Relaxed structures: I4/mmm NbGa3(112) on P42/nmc ZrO2(001)

1 cell of NbGa3(112) on 2 of ZrO2(001), with [1-10] along [110]; the film is strained by −0.3% and −4.8% in the plane and +1.2% along its normal. The learned potential PET-MAD placed the film on the substrate, for up to three pairs of terminations. DFT then relaxed up to 6 Å on each side of the interface, with the rest of the substrate held and the rest of the film rigid, and the same atoms of each slab alone.

The interface (18 Ga, 6 Nb, 28 O and 14 Zr atoms), relaxed in r2SCAN+rVV10:
66
Lattice="3.5958 3.5958 0 -3.5958 3.5958 0 0 0 44.8" pbc="T T F"
O -1.817 3.603 6.582
O 1.779 3.603 6.582
Zr 1.781 1.804 7.53
Zr 1.781 5.4 7.53
O -0.016 1.808 8.467
O -0.016 5.404 8.467
O -1.815 3.605 9.199
O 1.781 3.605 9.199
Zr -0.019 3.597 10.169
Zr 3.577 3.597 10.169
O -0.007 1.799 11.175
O -0.007 5.395 11.175
O -1.8 3.596 11.779
O 1.796 3.596 11.779
Zr -1.798 1.798 12.789
Zr 1.798 1.798 12.789
O 0 1.798 13.83
O 0 5.394 13.83
O -1.798 3.596 14.348
O 1.798 3.596 14.348
Zr 0 0 15.389
Zr 0 3.596 15.389
O 0 1.798 16.43
O 0 5.394 16.43
O -1.798 3.596 16.949
O 1.798 3.596 16.949
Zr -1.798 1.798 17.99
Zr 1.798 1.798 17.99
O 0.001 1.83 19.019
O 0 5.347 18.992
O -1.819 3.595 19.566
O 1.839 3.603 19.635
Zr -0.024 3.62 20.542
Zr 0.024 0.041 20.669
O 0.192 1.888 21.613
O 0.123 5.366 21.566
O -1.746 3.601 22.23
O 2.156 3.648 22.404
Zr -1.651 5.392 23.212
Zr -1.652 1.863 23.273
O 0.141 5.143 24.084
O 0.167 2.091 24.198
Ga -1.92 3.622 25.889
Ga 0.77 2.65 26.055
Ga 2.561 4.341 26.213
Nb -0.071 5.361 26.205
Nb 0.736 0.906 28.418
Ga -0.186 3.614 28.439
Ga 1.622 5.425 28.443
Ga 2.473 2.76 28.462
Ga -0.235 1.87 30.749
Nb 1.563 3.668 30.792
Ga -1.13 4.567 30.773
Ga 0.662 6.358 30.77
Ga 1.491 1.938 33.082
Nb -1.206 2.836 33.082
Ga 3.29 3.738 33.081
Ga 0.59 4.635 33.08
Ga 0.557 2.9 35.41
Ga -2.064 3.697 35.42
Ga 2.329 4.672 35.414
Nb -0.384 5.613 35.362
Nb 0.473 1.161 37.536
Ga -0.44 3.848 37.751
Ga 1.389 5.678 37.757
Ga 2.325 2.901 38.199

The strained slab of I4/mmm NbGa3(112) alone (18 Ga and 6 Nb atoms), relaxed in r2SCAN+rVV10:
24
Lattice="3.5958 3.5958 0 -3.5958 3.5958 0 0 0 25.6" pbc="T T F"
Ga -1.989 3.622 6.607
Ga 0.778 2.686 6.966
Ga 2.544 4.451 6.966
Nb -0.164 5.393 7.17
Nb 0.709 0.925 9.342
Ga 2.391 2.838 9.302
Ga -0.227 3.64 9.297
Ga 1.589 5.456 9.296
Ga -0.285 1.919 11.607
Ga -1.164 4.602 11.626
Ga 0.628 6.393 11.626
Nb 1.532 3.697 11.67
Ga 1.467 1.965 13.944
Nb -1.231 2.864 13.944
Ga 3.266 3.765 13.944
Ga 0.566 4.663 13.943
Nb -0.409 5.64 16.225
Ga 0.532 2.927 16.273
Ga -2.088 3.724 16.283
Ga 2.304 4.699 16.277
Nb 0.449 1.189 18.399
Ga -0.464 3.875 18.614
Ga 1.365 5.705 18.62
Ga 2.3 2.928 19.062
